Relaxed structures from a DFT study of an adlayer of SiF on Si-terminated ZrSi2(021) (axes c < a < b)

They can include metastable forms and reference structures, such as a clean host or a free molecule. Learned potentials proposed many of the starting structures, and made any amorphous part.

A slab (F10Si46Zr18), relaxed in rev-vdW-DF2 with the first 30 atoms held:
74
Lattice="9.9472 0 0 -3.7619 9.2084 0 0 0 27.5" pbc="T T F"
Si 2.498 0.55 6
Si 4.559 3.619 6
Si 6.621 6.689 6
Si 7.399 1.712 6.352
Si -0.487 4.781 6.352
Si 1.575 7.851 6.352
Zr 9.669 0.187 7.045
Zr 1.783 3.256 7.045
Zr 3.845 6.326 7.045
Zr 4.782 1.242 7.301
Zr 6.844 4.311 7.301
Zr -1.041 7.381 7.301
Si -0.833 2.787 7.993
Si 1.229 5.856 7.993
Si 3.291 8.926 7.993
Si 2.007 0.879 8.345
Si 4.068 3.949 8.345
Si 6.13 7.018 8.345
Si 5.917 2.707 9.291
Si -1.969 5.777 9.291
Si 0.093 8.846 9.291
Si 8.756 0.8 9.642
Si 0.871 3.869 9.642
Si 2.932 6.939 9.642
Zr 3.141 2.345 10.335
Zr 5.202 5.414 10.335
Zr -2.683 8.484 10.335
Zr 6.14 0.33 10.591
Zr 8.202 3.4 10.591
Zr 0.316 6.469 10.591
Si 0.51 1.903 11.275
Si 2.571 4.968 11.291
Si 4.629 8.033 11.282
Si 5.47 3.023 11.595
Si -2.412 6.104 11.602
Si -0.357 9.157 11.602
Si 7.305 1.761 12.61
Si -0.591 4.842 12.623
Si 1.468 7.905 12.619
Si 2.192 2.964 12.928
Si 4.249 6.021 12.938
Si -3.615 9.127 12.913
Zr 4.537 1.446 13.526
Zr 6.607 4.517 13.546
Zr -1.285 7.59 13.56
Zr -0.417 2.458 13.989
Zr 1.65 5.521 13.994
Zr 3.705 8.571 13.995
Si 1.928 0.964 14.381
Si 6.085 7.14 14.391
Si 4.023 4.031 14.454
Si 6.781 2.188 14.904
Si -1.095 5.268 14.94
Si 1.059 8.338 15.018
Si 5.844 5.015 16.044
Si 8.161 0.833 16.177
Si 3.881 1.946 16.165
Si 0.276 3.876 16.201
Si 2.45 6.859 16.171
Si -2.131 8.008 16.192
Si 0.567 0.914 16.365
Si 2.63 3.98 16.39
Si 4.75 7.109 16.378
Si -0.195 9.001 17.018
F 5.089 2.359 17.212
F -2.369 6.817 17.3
F 6.438 4.482 17.434
F 7.658 1.085 17.689
F -0.219 4.17 17.709
F 1.953 7.073 17.698
F 0.959 1.585 17.796
F 3.081 4.611 17.815
F 5.086 7.767 17.819
F 0.117 8.811 18.575

A slab (F10Si46Zr18), relaxed in rev-vdW-DF2 with the first 30 atoms held:
74
Lattice="9.9472 0 0 -3.7619 9.2084 0 0 0 27.5" pbc="T T F"
Si 2.498 0.55 6
Si 4.559 3.619 6
Si 6.621 6.689 6
Si 7.399 1.712 6.352
Si -0.487 4.781 6.352
Si 1.575 7.851 6.352
Zr 9.669 0.187 7.045
Zr 1.783 3.256 7.045
Zr 3.845 6.326 7.045
Zr 4.782 1.242 7.301
Zr 6.844 4.311 7.301
Zr -1.041 7.381 7.301
Si -0.833 2.787 7.993
Si 1.229 5.856 7.993
Si 3.291 8.926 7.993
Si 2.007 0.879 8.345
Si 4.068 3.949 8.345
Si 6.13 7.018 8.345
Si 5.917 2.707 9.291
Si -1.969 5.777 9.291
Si 0.093 8.846 9.291
Si 8.756 0.8 9.642
Si 0.871 3.869 9.642
Si 2.932 6.939 9.642
Zr 3.141 2.345 10.335
Zr 5.202 5.414 10.335
Zr -2.683 8.484 10.335
Zr 6.14 0.33 10.591
Zr 8.202 3.4 10.591
Zr 0.316 6.469 10.591
Si 0.498 1.875 11.31
Si 2.578 4.965 11.296
Si 4.644 8.033 11.292
Si 5.44 3.032 11.604
Si -2.434 6.093 11.598
Si -0.368 9.16 11.588
Si -0.586 4.845 12.603
Si 1.468 7.918 12.585
Si 7.239 1.839 12.706
Si 2.214 2.954 12.981
Si 4.276 6.034 12.979
Si -3.592 9.057 12.956
Zr -1.258 7.533 13.507
Zr 4.528 1.411 13.56
Zr 6.562 4.519 13.561
Zr 1.664 5.566 13.947
Zr 3.739 8.613 13.901
Zr -0.375 2.443 14.018
Si 1.992 0.893 14.413
Si 3.897 4.068 14.46
Si 6.059 7.098 14.574
Si -1.09 5.15 14.917
Si 1.025 8.218 14.908
Si 6.676 2.256 15.101
Si 8.262 0.828 16.06
Si 2.984 7.346 16.128
Si 4.223 1.714 16.161
Si 0.498 3.886 16.19
Si 6.127 4.537 16.182
Si 0.702 1.103 16.308
Si -1.056 7.269 16.254
Si -3.241 7.945 16.702
Si 2.459 5.1 16.918
F 4.072 0.547 17.294
Si 4.27 3.728 17.335
F 7.162 5.021 17.351
F -0.137 6.888 17.514
F -0.32 3.886 17.59
F 2.671 8.031 17.566
F 8.021 1.019 17.652
F 1.313 1.679 17.704
F 5.766 7.533 17.954
F 1.916 5.481 18.4
F 4.53 3.529 18.913

A slab (F10Si46Zr18), relaxed in rev-vdW-DF2 with the first 30 atoms held:
74
Lattice="9.9472 0 0 -3.7619 9.2084 0 0 0 27.5" pbc="T T F"
Si 2.498 0.55 6
Si 4.559 3.619 6
Si 6.621 6.689 6
Si 7.399 1.712 6.352
Si -0.487 4.781 6.352
Si 1.575 7.851 6.352
Zr 9.669 0.187 7.045
Zr 1.783 3.256 7.045
Zr 3.845 6.326 7.045
Zr 4.782 1.242 7.301
Zr 6.844 4.311 7.301
Zr -1.041 7.381 7.301
Si -0.833 2.787 7.993
Si 1.229 5.856 7.993
Si 3.291 8.926 7.993
Si 2.007 0.879 8.345
Si 4.068 3.949 8.345
Si 6.13 7.018 8.345
Si 5.917 2.707 9.291
Si -1.969 5.777 9.291
Si 0.093 8.846 9.291
Si 8.756 0.8 9.642
Si 0.871 3.869 9.642
Si 2.932 6.939 9.642
Zr 3.141 2.345 10.335
Zr 5.202 5.414 10.335
Zr -2.683 8.484 10.335
Zr 6.14 0.33 10.591
Zr 8.202 3.4 10.591
Zr 0.316 6.469 10.591
Si 0.505 1.885 11.281
Si 2.571 4.965 11.269
Si 4.633 8.036 11.269
Si 5.464 3.022 11.596
Si -2.413 6.096 11.606
Si -0.363 9.135 11.602
Si 7.339 1.798 12.575
Si -0.598 4.833 12.64
Si 1.465 7.901 12.601
Si 2.225 2.949 12.936
Si 4.272 6.073 12.945
Si -3.602 9.088 12.963
Zr 4.55 1.414 13.514
Zr 6.584 4.509 13.536
Zr -1.298 7.553 13.586
Zr 3.699 8.681 13.878
Zr -0.374 2.439 14.012
Zr 1.684 5.505 13.97
Si 4.026 4.017 14.297
Si 1.972 0.934 14.368
Si 6.033 7.055 14.471
Si 6.733 2.053 14.912
Si -0.927 5.333 15.025
Si 1.087 8.29 15.022
Si 7.247 4.139 16.046
Si 8.332 0.849 16.14
Si 4.066 1.903 16.178
Si 0.589 3.84 16.152
Si 2.54 6.806 16.187
Si -2.042 7.908 16.245
Si 4.717 7.572 16.319
Si 0.741 0.888 16.371
Si 2.918 4.022 16.354
Si -0.126 8.981 17.079
F 5.25 2.371 17.243
F -2.36 6.721 17.334
F 7.306 4 17.625
F 7.864 1.132 17.665
F 0.131 4.183 17.669
F 3.55 4.729 17.675
F 1.87 6.887 17.665
F 1.085 1.565 17.808
F 5.16 7.651 17.869
F 0.25 8.819 18.627

A slab (F10Si46Zr18), relaxed in rev-vdW-DF2 with the first 30 atoms held:
74
Lattice="9.9472 0 0 -3.7619 9.2084 0 0 0 27.5" pbc="T T F"
Si 2.498 0.55 6
Si 4.559 3.619 6
Si 6.621 6.689 6
Si 7.399 1.712 6.352
Si -0.487 4.781 6.352
Si 1.575 7.851 6.352
Zr 9.669 0.187 7.045
Zr 1.783 3.256 7.045
Zr 3.845 6.326 7.045
Zr 4.782 1.242 7.301
Zr 6.844 4.311 7.301
Zr -1.041 7.381 7.301
Si -0.833 2.787 7.993
Si 1.229 5.856 7.993
Si 3.291 8.926 7.993
Si 2.007 0.879 8.345
Si 4.068 3.949 8.345
Si 6.13 7.018 8.345
Si 5.917 2.707 9.291
Si -1.969 5.777 9.291
Si 0.093 8.846 9.291
Si 8.756 0.8 9.642
Si 0.871 3.869 9.642
Si 2.932 6.939 9.642
Zr 3.141 2.345 10.335
Zr 5.202 5.414 10.335
Zr -2.683 8.484 10.335
Zr 6.14 0.33 10.591
Zr 8.202 3.4 10.591
Zr 0.316 6.469 10.591
Si 0.512 1.904 11.31
Si 2.582 4.963 11.282
Si 4.627 8.018 11.29
Si 5.451 3.022 11.609
Si -2.427 6.114 11.586
Si -0.368 9.165 11.62
Si 7.315 1.792 12.625
Si -0.64 4.842 12.645
Si 1.467 7.929 12.601
Si 2.215 2.975 12.914
Si 4.276 6.007 12.935
Si -3.628 9.082 12.938
Zr 6.632 4.496 13.475
Zr 4.504 1.471 13.583
Zr -1.275 7.549 13.573
Zr 1.661 5.514 13.904
Zr -0.339 2.488 14.027
Zr 3.724 8.578 13.957
Si 1.899 0.919 14.33
Si 6.095 7.044 14.406
Si 4.072 4.109 14.62
Si 6.742 2.178 14.924
Si -0.939 5.232 15.004
Si 1.127 8.274 14.969
Si 1.643 3.674 15.984
Si 2.503 6.701 16.101
Si 8.198 0.841 16.163
Si 3.601 2.156 16.189
Si -2.151 8.024 16.175
Si 7.2 4.268 16.273
Si 4.762 7.34 16.303
Si 0.584 0.953 16.404
Si 5.009 5.001 16.721
Si -0.142 9.076 16.827
F 4.774 2.508 17.319
F 1.156 4.169 17.443
F -2.326 6.907 17.375
F 7.51 0.972 17.617
F 7.963 3.646 17.551
F 2.052 6.855 17.641
F 5.081 7.888 17.803
F 0.912 1.483 17.9
F 4.203 4.849 18.118
F 0.357 8.861 18.332

A slab (F11Si47Zr18), relaxed in rev-vdW-DF2 with the first 30 atoms held:
76
Lattice="9.9472 0 0 -3.7619 9.2084 0 0 0 27.5" pbc="T T F"
Si 2.498 0.55 6
Si 4.559 3.619 6
Si 6.621 6.689 6
Si 7.399 1.712 6.352
Si -0.487 4.781 6.352
Si 1.575 7.851 6.352
Zr 9.669 0.187 7.045
Zr 1.783 3.256 7.045
Zr 3.845 6.326 7.045
Zr 4.782 1.242 7.301
Zr 6.844 4.311 7.301
Zr -1.041 7.381 7.301
Si -0.833 2.787 7.993
Si 1.229 5.856 7.993
Si 3.291 8.926 7.993
Si 2.007 0.879 8.345
Si 4.068 3.949 8.345
Si 6.13 7.018 8.345
Si 5.917 2.707 9.291
Si -1.969 5.777 9.291
Si 0.093 8.846 9.291
Si 8.756 0.8 9.642
Si 0.871 3.869 9.642
Si 2.932 6.939 9.642
Zr 3.141 2.345 10.335
Zr 5.202 5.414 10.335
Zr -2.683 8.484 10.335
Zr 6.14 0.33 10.591
Zr 8.202 3.4 10.591
Zr 0.316 6.469 10.591
Si 0.508 1.896 11.255
Si 2.576 4.965 11.292
Si 4.645 8.029 11.271
Si 5.478 3.029 11.618
Si -2.428 6.095 11.627
Si -0.346 9.145 11.58
Si 7.333 1.755 12.57
Si -0.594 4.852 12.626
Si 1.471 7.893 12.594
Si 2.151 2.939 12.913
Si 4.261 6.046 12.941
Si -3.597 9.114 12.911
Zr 4.486 1.426 13.525
Zr -1.29 7.607 13.537
Zr 6.591 4.52 13.646
Zr -0.41 2.47 13.924
Zr 3.716 8.599 13.913
Zr 1.641 5.519 14.004
Si 1.883 0.926 14.447
Si 3.983 4.021 14.382
Si 6.081 7.183 14.463
Si 6.694 1.928 14.885
Si -0.948 5.496 15.045
Si 1.073 8.317 15.001
Si 7.809 3.68 15.936
Si 5.395 5.275 15.995
Si 0.454 3.876 16.076
Si 3.958 1.808 16.163
Si -2.222 7.866 16.248
Si 8.107 0.639 16.25
Si 0.5 0.771 16.412
Si 2.769 3.865 16.412
Si 4.15 7.231 16.38
Si 1.903 6.782 16.531
Si -0.32 8.948 17.103
F 5.162 2.215 17.217
F -2.437 6.65 17.332
F 7.725 3.49 17.518
F 5.639 4.807 17.514
F 7.451 0.789 17.713
F 0.223 4.084 17.668
F 0.956 1.507 17.786
F 3.043 4.572 17.844
F 0.974 6.579 17.844
F 4.904 7.656 17.773
F -0.036 8.89 18.677

A slab (F11Si47Zr18), relaxed in rev-vdW-DF2 with the first 30 atoms held:
76
Lattice="9.9472 0 0 -3.7619 9.2084 0 0 0 27.5" pbc="T T F"
Si 2.498 0.55 6
Si 4.559 3.619 6
Si 6.621 6.689 6
Si 7.399 1.712 6.352
Si -0.487 4.781 6.352
Si 1.575 7.851 6.352
Zr 9.669 0.187 7.045
Zr 1.783 3.256 7.045
Zr 3.845 6.326 7.045
Zr 4.782 1.242 7.301
Zr 6.844 4.311 7.301
Zr -1.041 7.381 7.301
Si -0.833 2.787 7.993
Si 1.229 5.856 7.993
Si 3.291 8.926 7.993
Si 2.007 0.879 8.345
Si 4.068 3.949 8.345
Si 6.13 7.018 8.345
Si 5.917 2.707 9.291
Si -1.969 5.777 9.291
Si 0.093 8.846 9.291
Si 8.756 0.8 9.642
Si 0.871 3.869 9.642
Si 2.932 6.939 9.642
Zr 3.141 2.345 10.335
Zr 5.202 5.414 10.335
Zr -2.683 8.484 10.335
Zr 6.14 0.33 10.591
Zr 8.202 3.4 10.591
Zr 0.316 6.469 10.591
Si 0.5 1.896 11.27
Si 2.58 4.961 11.266
Si 4.629 8.038 11.301
Si 5.495 3.017 11.609
Si -2.44 6.087 11.612
Si -0.378 9.145 11.591
Si -0.628 4.832 12.6
Si 1.445 7.951 12.616
Si 7.249 1.842 12.748
Si 2.203 2.968 12.931
Si -3.585 9.152 12.92
Si 4.255 6.024 12.955
Zr 4.517 1.429 13.482
Zr -1.315 7.553 13.545
Zr 6.567 4.486 13.614
Zr 1.632 5.561 13.841
Zr -0.336 2.462 14.035
Zr 3.691 8.641 14
Si 2.019 0.964 14.413
Si 6.084 7.135 14.351
Si 3.929 3.97 14.532
Si -0.925 5.274 14.933
Si 1.012 8.296 15.041
Si 5.979 1.629 15.614
Si 7.705 3.422 15.859
Si 1.018 3.929 16.02
Si 5.458 5.161 16.014
Si 2.542 6.684 16.018
Si 8.293 1.001 16.062
Si -2.039 8.025 16.194
Si 4.747 7.43 16.264
Si 0.747 0.967 16.379
Si 3.205 3.331 16.797
F -2.436 6.803 17.225
Si -0.032 8.712 17.235
F 7.941 3.678 17.429
F 0.452 4.475 17.443
Si 4.658 1.63 17.556
F 5.702 4.728 17.551
F 2.221 6.874 17.593
F 8.073 1.011 17.68
F 1.11 1.602 17.837
F 5.075 7.762 17.801
F 3.196 4.391 18.026
F 0.074 7.865 18.593
F 5.2 1.883 19.043

A slab (F11Si47Zr18), relaxed in rev-vdW-DF2 with the first 30 atoms held:
76
Lattice="9.9472 0 0 -3.7619 9.2084 0 0 0 27.5" pbc="T T F"
Si 2.498 0.55 6
Si 4.559 3.619 6
Si 6.621 6.689 6
Si 7.399 1.712 6.352
Si -0.487 4.781 6.352
Si 1.575 7.851 6.352
Zr 9.669 0.187 7.045
Zr 1.783 3.256 7.045
Zr 3.845 6.326 7.045
Zr 4.782 1.242 7.301
Zr 6.844 4.311 7.301
Zr -1.041 7.381 7.301
Si -0.833 2.787 7.993
Si 1.229 5.856 7.993
Si 3.291 8.926 7.993
Si 2.007 0.879 8.345
Si 4.068 3.949 8.345
Si 6.13 7.018 8.345
Si 5.917 2.707 9.291
Si -1.969 5.777 9.291
Si 0.093 8.846 9.291
Si 8.756 0.8 9.642
Si 0.871 3.869 9.642
Si 2.932 6.939 9.642
Zr 3.141 2.345 10.335
Zr 5.202 5.414 10.335
Zr -2.683 8.484 10.335
Zr 6.14 0.33 10.591
Zr 8.202 3.4 10.591
Zr 0.316 6.469 10.591
Si 2.586 4.949 11.241
Si 0.516 1.905 11.271
Si 4.638 8.026 11.286
Si 5.457 3.022 11.63
Si -2.446 6.086 11.61
Si -0.356 9.169 11.6
Si 7.335 1.777 12.604
Si -0.65 4.842 12.615
Si 1.461 7.934 12.582
Si 2.195 2.943 12.914
Si 4.257 5.995 12.926
Si -3.598 9.143 12.932
Zr -1.321 7.579 13.528
Zr 4.534 1.419 13.608
Zr 6.574 4.483 13.621
Zr 1.634 5.541 13.779
Zr -0.347 2.484 13.993
Zr 3.711 8.577 13.982
Si 6.072 7.121 14.349
Si 1.994 0.957 14.42
Si 3.912 4.021 14.531
Si 6.755 1.974 14.936
Si -0.813 5.459 14.985
Si 1.042 8.217 15.007
Si 7.932 3.78 15.939
Si 1.041 3.929 15.962
Si 2.507 6.622 15.983
Si 5.434 5.078 16.066
Si 8.404 0.784 16.156
Si -2.104 7.74 16.238
Si 4.707 7.337 16.288
Si 0.805 0.758 16.4
Si 4.337 1.384 16.416
Si 3.126 3.295 16.855
Si -0.121 8.505 17.168
F -2.567 6.539 17.274
F 5.643 1.492 17.419
F 0.466 4.428 17.414
F 7.953 3.619 17.522
F 5.604 4.477 17.557
F 2.157 6.623 17.569
F 8.094 1.003 17.719
F 1.12 1.495 17.815
F 4.99 7.677 17.843
F 3.186 3.982 18.303
F 0.217 8.147 18.69

A slab (F11Si47Zr18), relaxed in rev-vdW-DF2 with the first 30 atoms held:
76
Lattice="9.9472 0 0 -3.7619 9.2084 0 0 0 27.5" pbc="T T F"
Si 2.498 0.55 6
Si 4.559 3.619 6
Si 6.621 6.689 6
Si 7.399 1.712 6.352
Si -0.487 4.781 6.352
Si 1.575 7.851 6.352
Zr 9.669 0.187 7.045
Zr 1.783 3.256 7.045
Zr 3.845 6.326 7.045
Zr 4.782 1.242 7.301
Zr 6.844 4.311 7.301
Zr -1.041 7.381 7.301
Si -0.833 2.787 7.993
Si 1.229 5.856 7.993
Si 3.291 8.926 7.993
Si 2.007 0.879 8.345
Si 4.068 3.949 8.345
Si 6.13 7.018 8.345
Si 5.917 2.707 9.291
Si -1.969 5.777 9.291
Si 0.093 8.846 9.291
Si 8.756 0.8 9.642
Si 0.871 3.869 9.642
Si 2.932 6.939 9.642
Zr 3.141 2.345 10.335
Zr 5.202 5.414 10.335
Zr -2.683 8.484 10.335
Zr 6.14 0.33 10.591
Zr 8.202 3.4 10.591
Zr 0.316 6.469 10.591
Si 0.514 1.899 11.269
Si 2.572 4.952 11.286
Si 4.628 8.034 11.262
Si 5.469 3.006 11.63
Si -2.424 6.088 11.595
Si -0.362 9.171 11.637
Si 7.314 1.774 12.625
Si -0.593 4.863 12.584
Si 1.468 7.902 12.589
Si 2.253 2.965 12.939
Si -3.623 9.115 12.922
Si 4.261 5.982 12.96
Zr 6.611 4.512 13.547
Zr -1.362 7.544 13.566
Zr 4.559 1.452 13.666
Zr -0.335 2.507 13.815
Zr 1.642 5.527 13.915
Zr 3.689 8.591 13.891
Si 1.864 0.986 14.433
Si 6.006 7.113 14.408
Si 3.984 4.04 14.546
Si -1.037 5.12 14.983
Si 0.805 8.075 15.038
Si 7.154 2.347 15.092
Si 6.007 0.482 15.89
Si 5.672 5.023 16.03
Si -2.186 7.981 16.158
Si 3.603 2.103 16.277
Si 2.308 6.681 16.283
Si 2.048 3.983 16.435
Si 4.577 7.123 16.366
Si 0.441 0.855 16.477
Si 8.541 2.275 17.009
Si -0.243 4.339 17.058
Si -0.379 9.109 17.161
F -2.511 6.868 17.316
F 4.67 2.673 17.389
F 6.334 4.551 17.425
F 6.083 0.413 17.504
F 1.668 6.953 17.744
F 4.921 7.963 17.706
F 2.843 4.59 17.76
F 1.192 1.366 17.878
F -0.471 5.153 18.426
F 8.059 1.856 18.483
F -0.196 8.875 18.728

A slab (F12Si48Zr18), relaxed in rev-vdW-DF2 with the first 30 atoms held:
78
Lattice="9.9472 0 0 -3.7619 9.2084 0 0 0 27.5" pbc="T T F"
Si 2.498 0.55 6
Si 4.559 3.619 6
Si 6.621 6.689 6
Si 7.399 1.712 6.352
Si -0.487 4.781 6.352
Si 1.575 7.851 6.352
Zr 9.669 0.187 7.045
Zr 1.783 3.256 7.045
Zr 3.845 6.326 7.045
Zr 4.782 1.242 7.301
Zr 6.844 4.311 7.301
Zr -1.041 7.381 7.301
Si -0.833 2.787 7.993
Si 1.229 5.856 7.993
Si 3.291 8.926 7.993
Si 2.007 0.879 8.345
Si 4.068 3.949 8.345
Si 6.13 7.018 8.345
Si 5.917 2.707 9.291
Si -1.969 5.777 9.291
Si 0.093 8.846 9.291
Si 8.756 0.8 9.642
Si 0.871 3.869 9.642
Si 2.932 6.939 9.642
Zr 3.141 2.345 10.335
Zr 5.202 5.414 10.335
Zr -2.683 8.484 10.335
Zr 6.14 0.33 10.591
Zr 8.202 3.4 10.591
Zr 0.316 6.469 10.591
Si 0.523 1.889 11.298
Si 2.592 4.942 11.299
Si 4.649 8.019 11.308
Si -0.364 9.148 11.638
Si 5.414 3.047 11.661
Si -2.467 6.119 11.657
Si 7.248 1.778 12.566
Si -0.611 4.891 12.55
Si 1.456 7.926 12.682
Si 4.287 6.037 12.763
Si 2.235 2.958 12.879
Si -3.564 9.106 12.998
Zr 4.503 1.392 13.59
Zr -1.262 7.564 13.615
Zr 6.522 4.536 13.658
Zr -0.465 2.547 13.884
Zr 1.765 5.526 13.946
Zr 3.756 8.59 14.013
Si 1.861 1.055 14.685
Si -0.793 5.212 14.844
Si 6.19 7.24 14.8
Si 6.851 1.933 14.866
Si 3.803 3.654 15.022
Si 1.101 8.271 15.245
Si 4.151 6.079 15.343
Si 1.419 3.362 15.66
Si 9.371 0.581 15.786
F 6.61 4.523 15.927
Si 8.097 3.618 16.369
Si 0.937 6.22 16.525
Si 3.005 9.149 16.638
F 4.389 5.897 16.947
Si 1.905 0.158 16.953
Si -2.815 7.253 17.037
Si 4.209 0.531 17.136
Si 4.457 2.905 17.203
F 1.141 3.418 17.267
F 9.084 0.93 17.387
Si -1.125 5.673 17.523
Si 6.677 2.147 17.655
F 1.913 6.12 17.804
F 3.423 8.228 17.883
F 1.548 0.988 18.301
F 6.144 7.251 18.31
F 3.783 3.537 18.517
F 0.734 9.12 18.62
F -0.963 5.472 19.113
F 6.972 2.04 19.229

A slab (F12Si48Zr18), relaxed in rev-vdW-DF2 with the first 30 atoms held:
78
Lattice="9.9472 0 0 -3.7619 9.2084 0 0 0 27.5" pbc="T T F"
Si 2.498 0.55 6
Si 4.559 3.619 6
Si 6.621 6.689 6
Si 7.399 1.712 6.352
Si -0.487 4.781 6.352
Si 1.575 7.851 6.352
Zr 9.669 0.187 7.045
Zr 1.783 3.256 7.045
Zr 3.845 6.326 7.045
Zr 4.782 1.242 7.301
Zr 6.844 4.311 7.301
Zr -1.041 7.381 7.301
Si -0.833 2.787 7.993
Si 1.229 5.856 7.993
Si 3.291 8.926 7.993
Si 2.007 0.879 8.345
Si 4.068 3.949 8.345
Si 6.13 7.018 8.345
Si 5.917 2.707 9.291
Si -1.969 5.777 9.291
Si 0.093 8.846 9.291
Si 8.756 0.8 9.642
Si 0.871 3.869 9.642
Si 2.932 6.939 9.642
Zr 3.141 2.345 10.335
Zr 5.202 5.414 10.335
Zr -2.683 8.484 10.335
Zr 6.14 0.33 10.591
Zr 8.202 3.4 10.591
Zr 0.316 6.469 10.591
Si 0.505 1.888 11.259
Si 2.594 4.973 11.267
Si 4.616 8.015 11.294
Si 5.44 3.018 11.648
Si -2.45 6.09 11.624
Si -0.373 9.157 11.622
Si 7.258 1.801 12.644
Si -0.598 4.887 12.596
Si 1.478 7.9 12.554
Si 2.217 2.981 12.748
Si -3.648 9.079 12.927
Si 4.312 5.972 13.089
Zr 6.645 4.447 13.563
Zr -1.318 7.579 13.572
Zr 4.48 1.397 13.654
Zr 1.689 5.475 13.922
Zr -0.366 2.564 13.964
Zr 3.69 8.672 14.003
Si 1.835 0.999 14.265
Si 6.005 7.102 14.447
Si 4.155 4.069 14.756
Si 1.036 8.032 14.84
Si -0.962 5.205 15.034
Si 6.693 2.061 15.089
Si 2.023 3.146 15.413
Si 8.705 0.823 15.89
Si -1.2 8.978 16.125
Si 4.784 0.886 16.547
Si -0.958 3.37 16.549
Si 2.09 6.236 16.532
Si 6.16 6.604 16.707
Si 5.028 4.578 16.936
Si 2.799 8.491 16.94
F 2.258 2.846 16.975
Si -1.498 6.231 17.153
F 1.481 0.1 17.304
Si 6.818 3.132 17.266
F 8.966 0.937 17.491
Si 0.343 7.742 17.456
F 0.019 3.503 17.808
F 4.383 1.742 17.871
F 1.871 5.406 17.913
F 5.576 7.58 17.854
F 4.235 4.551 18.339
F 3.267 8.694 18.464
F -1.534 5.541 18.626
F 6.845 2.463 18.724
F 0.395 8.044 19.029

A slab (F12Si48Zr18), relaxed in rev-vdW-DF2 with the first 30 atoms held:
78
Lattice="9.9472 0 0 -3.7619 9.2084 0 0 0 27.5" pbc="T T F"
Si 2.498 0.55 6
Si 4.559 3.619 6
Si 6.621 6.689 6
Si 7.399 1.712 6.352
Si -0.487 4.781 6.352
Si 1.575 7.851 6.352
Zr 9.669 0.187 7.045
Zr 1.783 3.256 7.045
Zr 3.845 6.326 7.045
Zr 4.782 1.242 7.301
Zr 6.844 4.311 7.301
Zr -1.041 7.381 7.301
Si -0.833 2.787 7.993
Si 1.229 5.856 7.993
Si 3.291 8.926 7.993
Si 2.007 0.879 8.345
Si 4.068 3.949 8.345
Si 6.13 7.018 8.345
Si 5.917 2.707 9.291
Si -1.969 5.777 9.291
Si 0.093 8.846 9.291
Si 8.756 0.8 9.642
Si 0.871 3.869 9.642
Si 2.932 6.939 9.642
Zr 3.141 2.345 10.335
Zr 5.202 5.414 10.335
Zr -2.683 8.484 10.335
Zr 6.14 0.33 10.591
Zr 8.202 3.4 10.591
Zr 0.316 6.469 10.591
Si 0.513 1.892 11.247
Si 2.596 4.959 11.309
Si 4.626 8.003 11.294
Si -2.461 6.098 11.619
Si -0.367 9.177 11.643
Si 5.447 3.01 11.651
Si 1.49 7.874 12.531
Si 7.265 1.776 12.643
Si -0.595 4.921 12.584
Si 2.196 2.951 12.768
Si -3.663 9.087 12.993
Si 4.322 5.95 13.092
Zr 6.645 4.453 13.552
Zr -1.324 7.568 13.582
Zr 4.498 1.458 13.687
Zr -0.371 2.597 13.871
Zr 3.658 8.593 13.924
Zr 1.695 5.472 14.054
Si 1.842 0.946 14.337
Si 5.99 7.13 14.503
Si 0.984 8.158 14.772
Si 4.239 4.079 14.857
Si -1.03 5.113 14.932
Si 7.172 1.988 15.111
Si 2.135 3.022 15.412
Si 2.675 6.894 16.15
Si -1.163 8.775 16.268
Si 6.758 0.064 16.557
Si 4.576 0.984 16.593
Si -0.607 2.932 16.658
Si 0.818 4.852 16.759
Si 6.36 6.591 16.787
F 2.393 2.71 17.003
Si 5.245 4.523 17.031
Si -1.245 6.289 17.149
Si 7.101 3.145 17.324
F 3.716 6.348 17.298
Si 0.847 7.783 17.365
F -2.096 9.18 17.526
F -0.144 1.802 17.714
F 7.636 0.121 17.895
F 4.446 1.703 18.037
F 5.89 7.567 17.969
F 1.532 5.049 18.207
F 4.498 4.323 18.439
F -1.344 5.871 18.724
F 6.999 2.547 18.811
F 0.908 7.957 18.955

A slab (F12Si48Zr18), relaxed in rev-vdW-DF2 with the first 30 atoms held:
78
Lattice="9.9472 0 0 -3.7619 9.2084 0 0 0 27.5" pbc="T T F"
Si 2.498 0.55 6
Si 4.559 3.619 6
Si 6.621 6.689 6
Si 7.399 1.712 6.352
Si -0.487 4.781 6.352
Si 1.575 7.851 6.352
Zr 9.669 0.187 7.045
Zr 1.783 3.256 7.045
Zr 3.845 6.326 7.045
Zr 4.782 1.242 7.301
Zr 6.844 4.311 7.301
Zr -1.041 7.381 7.301
Si -0.833 2.787 7.993
Si 1.229 5.856 7.993
Si 3.291 8.926 7.993
Si 2.007 0.879 8.345
Si 4.068 3.949 8.345
Si 6.13 7.018 8.345
Si 5.917 2.707 9.291
Si -1.969 5.777 9.291
Si 0.093 8.846 9.291
Si 8.756 0.8 9.642
Si 0.871 3.869 9.642
Si 2.932 6.939 9.642
Zr 3.141 2.345 10.335
Zr 5.202 5.414 10.335
Zr -2.683 8.484 10.335
Zr 6.14 0.33 10.591
Zr 8.202 3.4 10.591
Zr 0.316 6.469 10.591
Si 0.525 1.891 11.266
Si 2.583 4.958 11.32
Si 4.631 8.015 11.299
Si 5.449 3.012 11.643
Si -2.454 6.085 11.599
Si -0.377 9.189 11.639
Si -0.58 4.868 12.573
Si 1.462 7.904 12.557
Si 7.268 1.779 12.654
Si 2.199 2.982 12.762
Si -3.603 9.115 13.016
Si 4.297 5.947 13.077
Zr 6.646 4.467 13.534
Zr -1.31 7.522 13.508
Zr 4.461 1.51 13.695
Zr -0.321 2.536 13.87
Zr 3.644 8.602 13.931
Zr 1.652 5.519 14.06
Si 6.005 7.141 14.376
Si 1.859 0.755 14.685
Si 0.909 8.223 14.811
Si 4.23 4.136 14.873
Si -1.041 5.089 14.879
Si 7.175 2.053 15.116
Si 2.099 3.054 15.347
Si 2.634 6.944 16.165
Si 6.803 0.122 16.546
Si 4.618 1.15 16.474
Si -0.521 3.058 16.603
Si 6.466 6.755 16.628
Si 0.657 5.124 16.901
Si -1.258 9.135 16.922
F 2.36 2.88 16.97
Si 5.34 4.711 17.015
Si 7.194 3.307 17.29
F 3.723 6.432 17.285
Si -1.209 6.65 17.387
Si 0.944 8.057 17.381
F -0.093 1.873 17.627
F 5.973 7.965 17.584
F 4.657 2.095 17.803
F 7.619 0.251 17.916
F 1.486 5.168 18.303
F 1.973 0.39 18.36
F 4.719 4.591 18.494
F 7.111 2.735 18.788
F -1.468 6.491 18.981
F 1.068 8.189 18.975
